Relaxed surfaces of TaPd12In3 (Cmmm)

Miller indices refer to the conventional cell with roughly a = 8.0 Å, b = 15.9 Å, c = 4.0 Å. A slab's termination, or an adsorbate's site, needn't be the most stable one. Unless it was free, the lattice is the bulk crystal's, which may come from another functional.

A (241) slab (15 In, 60 Pd and 5 Ta atoms), relaxed in r2SCAN:
80
Lattice="9.7594 0 0 0.0553 11.2532 0 0 0 24.2109" pbc="T T F"
Pd 8.144 0.084 7.502
Pd 0.761 1.431 7.519
Pd 5.776 1.444 7.538
Pd 0.758 4.158 7.545
Pd 5.792 4.183 7.53
Pd 8.134 5.52 7.533
In 3.273 5.604 7.481
In 8.177 8.421 7.474
Pd 0.84 9.854 7.543
In 3.315 11.223 7.505
Pd 3.28 2.796 7.565
Pd 0.818 6.99 7.569
Pd 5.754 6.968 7.568
Pd 3.299 8.411 7.593
Pd 5.76 9.833 7.579
Ta 8.166 2.778 7.76
Ta 6.534 5.609 9.748
Pd 4.103 1.367 9.83
Pd 8.945 1.407 9.786
In 1.668 2.769 9.812
Pd 6.554 2.844 9.785
Pd 4.162 4.23 9.803
Pd 8.924 4.2 9.79
Pd 1.669 5.599 9.817
Pd 4.162 6.993 9.849
Pd 8.913 6.963 9.813
Pd 6.518 8.345 9.843
In 1.649 8.416 9.805
Pd 8.964 9.803 9.798
Pd 1.696 11.213 9.828
In 6.572 11.221 9.802
Pd 4.144 9.773 9.882
Pd 7.321 1.358 12.109
Pd 0.028 2.765 12.105
In 4.907 2.765 12.105
Pd 2.494 4.173 12.102
Pd 7.341 4.216 12.053
In 0.061 5.596 12.117
Pd 4.958 5.629 12.056
Pd 2.562 7.026 12.11
Pd 7.307 6.99 12.059
Pd 0.055 8.392 12.105
Ta 4.935 8.392 12.105
Pd 7.308 9.758 12.101
In 9.809 11.188 12.094
Pd 2.474 1.314 12.158
Pd 2.563 9.794 12.151
Pd 4.912 11.154 12.155
Pd 5.726 7.01 14.329
Pd 0.89 1.33 14.421
Pd 5.653 1.3 14.407
Pd 3.261 2.686 14.426
In 8.146 2.761 14.399
Pd 0.87 4.124 14.425
Pd 5.712 4.164 14.381
In 3.298 5.562 14.409
Pd 8.174 5.571 14.383
Pd 0.906 6.98 14.413
Pd 3.352 8.439 14.368
In 8.221 8.367 14.406
Pd 0.957 9.821 14.398
Pd 5.708 9.79 14.362
Pd 8.201 11.184 14.394
Ta 3.336 11.175 14.463
Ta 1.649 2.752 16.451
Pd 6.535 2.735 16.646
Pd 4.11 6.951 16.632
Pd 6.571 8.373 16.617
Pd 4.116 9.815 16.643
Pd 9.052 9.794 16.642
Pd 1.68 0.011 16.678
Pd 4.023 1.347 16.681
Pd 9.057 1.373 16.666
Pd 4.038 4.086 16.673
Pd 9.054 4.099 16.692
Pd 1.67 5.446 16.709
In 6.555 5.561 16.706
Pd 9.03 6.93 16.668
In 1.693 8.363 16.737
In 6.597 11.18 16.73

A (010) slab (6 In, 24 Pd and 2 Ta atoms), relaxed in r2SCAN with the first 16 atoms held:
32
Lattice="3.9616 0 0 0 7.9911 0 0 0 28.8496" pbc="T T F"
Ta 0 0 11.461
Pd 1.981 1.918 11.461
In 0 3.996 11.461
Pd 1.981 6.073 11.461
Pd 1.981 0 13.394
Pd 0 1.944 13.407
Pd 1.981 3.996 13.425
Pd 0 6.047 13.407
Pd 1.981 1.998 15.448
In 0 3.996 15.424
Pd 1.981 5.993 15.448
In 0 0 15.472
Pd 1.981 0 17.47
Pd 0 2.052 17.489
Pd 1.981 3.996 17.502
Pd 0 5.94 17.489
In 0 0 7.478
Pd 1.981 1.988 7.527
In 0 3.996 7.511
Pd 1.981 6.004 7.527
Pd 1.981 0 9.524
Pd 0 1.95 9.513
Pd 1.981 3.996 9.486
Pd 0 6.041 9.513
In 0 0 19.424
Pd 1.981 2.088 19.439
Pd 1.981 5.903 19.439
Ta 0 3.996 19.464
Pd 1.981 0 21.285
Pd 0 2.051 21.315
Pd 0 5.94 21.315
Pd 1.981 3.996 21.358

A (110) slab (12 In, 48 Pd and 4 Ta atoms), relaxed in r2SCAN:
64
Lattice="7.9233 0 0 0 8.9192 0 0 0 29.1889" pbc="T T F"
In 0.002 1.822 7.598
Pd 1.982 6.276 7.703
Pd 1.904 0.04 8.434
Pd 0.01 4.426 8.434
Pd 5.998 0.082 8.458
Pd 3.963 4.5 8.55
In 4.017 7.209 9.187
In 7.862 7.163 9.195
Pd 2.002 2.709 9.285
Pd 5.926 2.751 9.305
Pd 3.955 0.99 10.135
Pd 5.98 5.344 10.143
Pd 0.006 0.986 10.219
Pd 1.949 5.286 10.192
Ta 0.007 3.58 11.005
Ta 3.953 3.581 11.047
Pd 1.994 8.03 11.032
Pd 5.932 8.039 11.037
Pd 5.926 1.849 11.885
Pd 1.996 1.858 11.888
Pd 0.004 6.202 11.903
Pd 3.961 6.178 11.87
Pd 5.947 4.438 12.728
In 3.958 0.005 12.819
Pd 1.976 4.437 12.758
In 0.003 8.915 12.835
Pd 3.969 2.718 13.642
Pd 7.917 2.707 13.622
Pd 1.992 7.129 13.705
Pd 5.932 7.126 13.702
Pd 1.98 0.914 14.595
Pd 5.942 0.907 14.593
In 0 5.37 14.596
In 3.961 5.37 14.593
Pd 1.971 3.613 15.487
Pd 5.954 3.61 15.483
Pd 0.007 8.021 15.547
Pd 3.955 8.032 15.567
In 3.964 1.825 16.354
In 7.92 1.815 16.37
Pd 5.938 6.303 16.431
Pd 1.985 6.302 16.46
Pd 3.966 4.537 17.286
Pd 7.922 4.562 17.319
Pd 1.965 8.89 17.304
Pd 5.958 8.882 17.301
Ta 7.915 7.158 18.142
Pd 1.97 2.701 18.152
Pd 5.955 2.709 18.157
Ta 3.969 7.159 18.184
Pd 3.968 0.835 18.969
Pd 2.018 5.396 19.046
Pd 5.911 5.454 18.997
Pd 7.916 0.83 19.054
Pd 1.964 7.988 19.883
Pd 5.963 8.03 19.904
In 0.055 3.53 20.002
In 3.901 3.576 19.994
Pd 0.001 6.239 20.639
Pd 2.037 1.738 20.731
Pd 5.866 1.78 20.754
Pd 3.971 6.313 20.754
Pd 5.943 4.463 21.486
In 3.964 8.917 21.591
